Relaxed crystal structures

Cu3Zn2TaO6 (C2/m), relaxed in r2SCAN:
{"group": "C2/m", "cell": {"a": 5.354, "b": 9.252, "c": 6.053, "beta": 107.19}, "sites": [["Ta", "2a", 0, 0, 0], ["Zn", "4g", 0, 0.3334, 0], ["Cu", "2d", 0, 0.5, 0.5], ["Cu", "4h", 0, 0.1658, 0.5], ["O", "4i", 0.3775, 0, 0.1833], ["O", "8j", 0.9034, 0.1587, 0.1833]]}

Zn2Au3TaO6 (C2/m), relaxed in r2SCAN:
{"group": "C2/m", "cell": {"a": 5.391, "b": 9.31, "c": 6.478, "beta": 106.13}, "sites": [["Ta", "2a", 0, 0, 0], ["Zn", "4g", 0, 0.3334, 0], ["Au", "2d", 0, 0.5, 0.5], ["Au", "4h", 0, 0.1662, 0.5], ["O", "4i", 0.3721, 0, 0.1681], ["O", "8j", 0.8986, 0.1588, 0.1682]]}

Zn15Os(CO3)16 (R-3), relaxed in r2SCAN:
{"group": "R-3", "cell": {"a": 9.319, "c": 29.832}, "sites": [["Os", "3a", 0, 0, 0], ["Zn", "3b", 0, 0, 0.5], ["Zn", "9e", 0.5, 0, 0], ["Zn", "9d", 0.5, 0, 0.5], ["Zn", "6c", 0, 0, 0.2491], ["Zn", "18f", 0.5003, -0.0003, 0.2503], ["C", "6c", 0, 0, 0.1238], ["C", "6c", 0, 0, 0.6252], ["C", "18f", 0.5, -0.0003, 0.1253], ["C", "18f", 0.5014, 0.0028, 0.625], ["O", "18f", 0.1384, 0.0009, 0.1238], ["O", "18f", 0.6379, -0.0003, 0.1252], ["O", "18f", 0.1382, 0.5003, 0.1249], ["O", "18f", 0.6375, 0.4998, 0.1258], ["O", "18f", 0.1376, -0.0006, 0.6252], ["O", "18f", 0.6387, 0.0016, 0.625], ["O", "18f", 0.1339, 0.4955, 0.6263], ["O", "18f", 0.6395, 0.4994, 0.624]]}

Mg7Zn8Os(CO3)16 (R-3), relaxed in r2SCAN:
{"group": "R-3", "cell": {"a": 9.308, "c": 29.807}, "sites": [["Os", "3a", 0, 0, 0], ["Mg", "3b", 0, 0, 0.5], ["Mg", "9e", 0.5, 0, 0], ["Mg", "9d", 0.5, 0, 0.5], ["Zn", "6c", 0, 0, 0.2492], ["Zn", "18f", 0.5006, -0.0005, 0.2501], ["C", "6c", 0, 0, 0.124], ["C", "6c", 0, 0, 0.6251], ["C", "18f", 0.5, -0.0003, 0.1252], ["C", "18f", 0.5012, 0.0028, 0.625], ["O", "18f", 0.1395, 0.0028, 0.1242], ["O", "18f", 0.6389, 0.0015, 0.1253], ["O", "18f", 0.1393, 0.5022, 0.125], ["O", "18f", 0.6387, 0.5019, 0.1257], ["O", "18f", 0.1388, 0.0015, 0.6253], ["O", "18f", 0.639, 0.0027, 0.6253], ["O", "18f", 0.1345, 0.4959, 0.6259], ["O", "18f", 0.6405, 0.5009, 0.6243]]}

Ca7Zn8Os(CO3)16 (R-3), relaxed in r2SCAN:
{"group": "R-3", "cell": {"a": 9.59, "c": 31.675}, "sites": [["Os", "3a", 0, 0, 0], ["Ca", "3b", 0, 0, 0.5], ["Ca", "9e", 0.5, 0, 0], ["Ca", "9d", 0.5, 0, 0.5], ["Zn", "6c", 0, 0, 0.2503], ["Zn", "18f", 0.5012, 0.0026, 0.2516], ["C", "6c", 0, 0, 0.1185], ["C", "6c", 0, 0, 0.6215], ["C", "18f", 0.5026, -0.0007, 0.1211], ["C", "18f", 0.5009, -0.0043, 0.6236], ["O", "18f", 0.1292, -0.0089, 0.1192], ["O", "18f", 0.6289, -0.0158, 0.1209], ["O", "18f", 0.1255, 0.4872, 0.1217], ["O", "18f", 0.6216, 0.4808, 0.1231], ["O", "18f", 0.1263, -0.0141, 0.6223], ["O", "18f", 0.6302, -0.012, 0.6217], ["O", "18f", 0.132, 0.4936, 0.6289], ["O", "18f", 0.6246, 0.4909, 0.6215]]}

Sr3Ca4Zn8Os(CO3)16 (R-3), relaxed in r2SCAN:
{"group": "R-3", "cell": {"a": 9.651, "c": 32.258}, "sites": [["Os", "3a", 0, 0, 0], ["Ca", "3b", 0, 0, 0.5], ["Sr", "9e", 0.5, 0, 0], ["Ca", "9d", 0.5, 0, 0.5], ["Zn", "6c", 0, 0, 0.2484], ["Zn", "18f", 0.5002, 0.0035, 0.2491], ["C", "6c", 0, 0, 0.1199], ["C", "6c", 0, 0, 0.6177], ["C", "18f", 0.5036, 0.0002, 0.1222], ["C", "18f", 0.502, -0.008, 0.6216], ["O", "18f", 0.1283, -0.0092, 0.1206], ["O", "18f", 0.63, -0.0139, 0.1214], ["O", "18f", 0.124, 0.488, 0.1234], ["O", "18f", 0.6208, 0.4801, 0.1241], ["O", "18f", 0.1204, -0.0223, 0.6189], ["O", "18f", 0.6261, -0.0221, 0.6183], ["O", "18f", 0.13, 0.492, 0.6292], ["O", "18f", 0.615, 0.4824, 0.6194]]}

SrCa6Zn8Os(CO3)16 (R-3), relaxed in r2SCAN:
{"group": "R-3", "cell": {"a": 9.609, "c": 31.838}, "sites": [["Os", "3a", 0, 0, 0], ["Sr", "3b", 0, 0, 0.5], ["Ca", "9e", 0.5, 0, 0], ["Ca", "9d", 0.5, 0, 0.5], ["Zn", "6c", 0, 0, 0.2505], ["Zn", "18f", 0.5019, 0.0047, 0.2526], ["C", "6c", 0, 0, 0.1183], ["C", "6c", 0, 0, 0.6226], ["C", "18f", 0.5025, 0.0016, 0.1201], ["C", "18f", 0.4993, -0.0044, 0.6237], ["O", "18f", 0.1291, -0.0088, 0.1189], ["O", "18f", 0.6258, -0.0184, 0.1215], ["O", "18f", 0.1204, 0.4814, 0.1182], ["O", "18f", 0.6217, 0.478, 0.1232], ["O", "18f", 0.1247, -0.0165, 0.6235], ["O", "18f", 0.6284, -0.0116, 0.6225], ["O", "18f", 0.1328, 0.4932, 0.6287], ["O", "18f", 0.6265, 0.4939, 0.621]]}

Ca4Mg3Zn8Os(CO3)16 (R-3), no spin, relaxed in r2SCAN:
{"group": "R-3", "cell": {"a": 9.466, "c": 30.926}, "sites": [["Os", "3a", 0, 0, 0], ["Ca", "3b", 0, 0, 0.5], ["Mg", "9e", 0.5, 0, 0], ["Ca", "9d", 0.5, 0, 0.5], ["Zn", "6c", 0, 0, 0.2543], ["Zn", "18f", 0.5011, -0.0004, 0.2554], ["C", "6c", 0, 0, 0.1171], ["C", "6c", 0, 0, 0.6272], ["C", "18f", 0.5008, -0.0008, 0.1191], ["C", "18f", 0.5011, 0.0028, 0.6272], ["O", "18f", 0.1298, -0.0112, 0.1179], ["O", "18f", 0.6279, -0.0165, 0.1197], ["O", "18f", 0.1278, 0.4859, 0.1194], ["O", "18f", 0.6254, 0.4833, 0.1206], ["O", "18f", 0.1373, 0.0029, 0.6274], ["O", "18f", 0.6377, 0.0045, 0.6273], ["O", "18f", 0.1329, 0.497, 0.6285], ["O", "18f", 0.6393, 0.5024, 0.6263]]}

Ca4Mg3Zn8Os(CO3)16 (R-3), relaxed in HSEsol:
{"group": "R-3", "cell": {"a": 9.395, "c": 30.73}, "sites": [["Os", "3a", 0, 0, 0], ["Ca", "3b", 0, 0, 0.5], ["Mg", "9e", 0.5, 0, 0], ["Ca", "9d", 0.5, 0, 0.5], ["Zn", "6c", 0, 0, 0.2543], ["Zn", "18f", 0.501, 0, 0.2554], ["C", "6c", 0, 0, 0.1172], ["C", "6c", 0, 0, 0.6272], ["C", "18f", 0.5007, -0.0007, 0.119], ["C", "18f", 0.501, 0.0022, 0.6272], ["O", "18f", 0.1297, -0.0113, 0.1181], ["O", "18f", 0.628, -0.016, 0.1197], ["O", "18f", 0.128, 0.486, 0.1194], ["O", "18f", 0.6258, 0.4839, 0.1205], ["O", "18f", 0.1372, 0.0025, 0.6273], ["O", "18f", 0.6375, 0.0038, 0.6272], ["O", "18f", 0.1335, 0.4977, 0.6285], ["O", "18f", 0.6387, 0.5022, 0.6263]]}
